Relaxed crystal structures

Cu2ZnSiSe2S2 (C2), relaxed in r2SCAN+rVV10:
{"group": "C2", "cell": {"a": 11.955, "b": 5.342, "c": 5.352, "beta": 116.06}, "sites": [["Cu", "4c", 0.2501, 0, 0.2812], ["Zn", "2a", 0, 0.4915, 0], ["Si", "2b", 0, 0.015, 0.5], ["Se", "4c", 0.1281, 0.7679, 0.8639], ["S", "4c", 0.1206, 0.2387, 0.3855]]}

Cu2ZnSiSe2S2 (C2), relaxed in r2SCAN+rVV10:
{"group": "C2", "cell": {"a": 7.569, "b": 10.607, "c": 5.395, "beta": 134.77}, "sites": [["Cu", "2a", 0, 0, 0], ["Si", "2a", 0, 0.4905, 0], ["Cu", "2b", 0, 0.7214, 0.5], ["Zn", "2b", 0, 0.2304, 0.5], ["S", "4c", 0.2671, 0.1072, 0.0036], ["Se", "4c", 0.75, 0.8668, 0.4877]]}

Ag2BeSiS4 (I-4), relaxed in r2SCAN+rVV10:
{"group": "I-4", "cell": {"a": 5.609, "c": 9.593}, "sites": [["Ag", "2a", 0, 0, 0], ["Ag", "2c", 0, 0.5, 0.25], ["Be", "2b", 0, 0, 0.5], ["Si", "2d", 0, 0.5, 0.75], ["S", "8g", 0.1868, 0.2496, 0.623]]}

Cu2BeSiS4 (I-4), relaxed in r2SCAN+rVV10:
{"group": "I-4", "cell": {"a": 5.15, "c": 9.892}, "sites": [["Cu", "2a", 0, 0, 0], ["Cu", "2c", 0, 0.5, 0.25], ["Be", "2b", 0, 0, 0.5], ["Si", "2d", 0, 0.5, 0.75], ["S", "8g", 0.2246, 0.2477, 0.623]]}

Cu2HgSiSe2S2 (C2), relaxed in r2SCAN+rVV10:
{"group": "C2", "cell": {"a": 11.836, "b": 5.584, "c": 5.588, "beta": 117.36}, "sites": [["Cu", "4c", 0.2502, 0, 0.2798], ["Hg", "2a", 0, 0.5067, 0], ["Si", "2b", 0, 0.0213, 0.5], ["Se", "4c", 0.1368, 0.79, 0.854], ["S", "4c", 0.1279, 0.2281, 0.4066]]}

Ag2BeSiS4 (Pc), relaxed in r2SCAN+rVV10:
{"group": "Pn", "cell": {"a": 6.228, "b": 6.249, "c": 7.801, "beta": 89.99}, "sites": [["Si", "2a", 0, 0.1857, 0], ["Ag", "2a", 0.0085, 0.1656, 0.5037], ["Be", "2a", -0.0006, 0.6875, 0.2491], ["Ag", "2a", 0.0104, 0.6767, 0.7478], ["S", "2a", 0.3411, 0.2069, 0.9704], ["S", "2a", 0.4097, 0.1431, 0.5281], ["S", "2a", 0.3403, 0.6967, 0.2786], ["S", "2a", 0.4098, 0.6397, 0.7243]]}
